Computed properties of Rb5AgTe3 (P-62m)

Rb5AgTe3 was built from K5AgSe3 (P-62m; itself a randomly generated crystal) by replacing Se by Te, then replacing K by Rb.

Method
We optimised the atoms and lattice with plane-wave PBEsol in our DFT code, keeping the symmetry. We then ran the hybrid HSE06@PBE (GPAW) on the result. For comparison we relaxed it with the machine-learned potential PET-OMat-S.

Computing times, on virtual CPUs of a shared Intel Xeon (Granite Rapids) server
Method | k-points | One run
PBEsol (our DFT code) | 3×3×5 | 82 s on 1 CPU
HSE06@PBE (GPAW) | 2×2×3 | not given
PET-OMat-S | n/a | under 1 s on 1 CPU
One run is the wall time to compute the 9-atom cell from scratch, at fixed geometry with those k-points, plus any analysis of its bands, orbitals and charges, which differs between methods.

A machine-learned potential finds that this structure, once disturbed, distorts and gains at least 54 meV per atom. Spin-orbit coupling is left out of the properties listed below, though the crystal holds Te.

Structure
The crystal is hexagonal, P-62m (No. 189), with a = 9.688 Å, c = 5.240 Å. Its sites are Rb 3g (0, 0.2575, 1/2), 2c (1/3, 2/3, 0); Te 3f (0, 0.7157, 0); Ag 1a (0, 0, 0).

Properties
Property | Method and value
Band gap (eV) | PBEsol gives 1.05, HSE06@PBE gives 1.77
Formation energy (eV/atom) | PBEsol gives −0.759, PET-OMat-S gives −0.803
Volume per atom (Å³) | PBEsol gives 47.32, PET-OMat-S gives 50.34
Harmonic-mean electron mass (m_e) | PBEsol gives 0.243
Highest TO phonon at Γ (cm⁻¹) | PBEsol gives 137, PET-OMat-S gives 121

In PBEsol the gap is indirect; the valence edge is mainly Te p; the conduction edge is mainly Rb s. Local-orbital LDA in the program SIESTA disagrees on the volume per atom, giving 42.32 Å³.

Stability
At 0 K, PBEsol finds almost no stiffness against one strain.